Ag2TiF6 (P-31m)

The starting structure is a guess, made by putting other elements into another crystal's structure, and relaxing or resizing it with learned potentials.

r2SCAN: meta-GGA DFT (our DFT code), gave the structure
HSE06: hybrid DFT (our DFT code), relaxed for itself
PBEsol: plane-wave DFT (our DFT code), relaxed for itself
LDA+U: plane-wave DFT (Quantum ESPRESSO; U = 5.5 eV on Cu 3d and 3 eV on Ti 3d with ortho-atomic projectors), relaxed for itself

Computing times, on virtual CPUs of a shared AMD EPYC server
Method | k-points | One run
r2SCAN (our DFT code) | 5×5×5 | 23 s on 1 CPU
r2SCAN (VASP) | 5×5×5 | not given
PBEsol (our DFT code) | 5×5×5 | 14 s on 1 CPU
LDA+U (Quantum ESPRESSO) | 5×5×5 | not given
MS2 (VASP) | 5×5×5 | not given
TASK (VASP) | 5×5×5 | not given
HSE06 (our DFT code) | 5×5×5 | 51 s on 2 CPUs
r2SCANh (VASP) | 3×3×3 | not given
One run is the wall time to compute the 9-atom cell from scratch, at fixed geometry with those k-points, plus any analysis of its bands, orbitals and charges, which differs between methods.

data_Ag2TiF6
_symmetry_space_group_name_H-M 'P-31m'
_symmetry_Int_Tables_number 162
_cell_length_a 5.502
_cell_length_b 5.502
_cell_length_c 4.953
_cell_angle_alpha 90
_cell_angle_beta 90
_cell_angle_gamma 120
loop_
_atom_site_label
_atom_site_fract_x
_atom_site_fract_y
_atom_site_fract_z
F1 0 0.2788 0.2814
Ti1 0 0 0.5
Ag1 0.3333 0.6667 0

Ti has 6 F at 1.88 Å; Ag has 6 F at 2.44 Å.

Property | r2SCAN | HSE06 | PBEsol | LDA+U
Band gap (eV) | 2.95 | 4.60 | 2.39 | 2.25
Formation energy (eV/atom) | −2.604 | −2.540 | −2.312 | n/a
Volume per atom (Å³) | 14.43 | 15.06 | 14.27 | 13.38
Mean static permittivity | n/a | n/a | 10.5 | n/a
Harmonic-mean electron mass (m_e) | n/a | n/a | 0.715 | n/a
Harmonic-mean hole mass (m_e) | 5.65 | n/a | 5.05 | n/a

In r2SCAN the gap is indirect; the valence edge is mainly Ag d.

At 0 K, r2SCAN finds a vibration that is very soft or unstable, though HSE06 finds no imaginary vibration at the zone centre.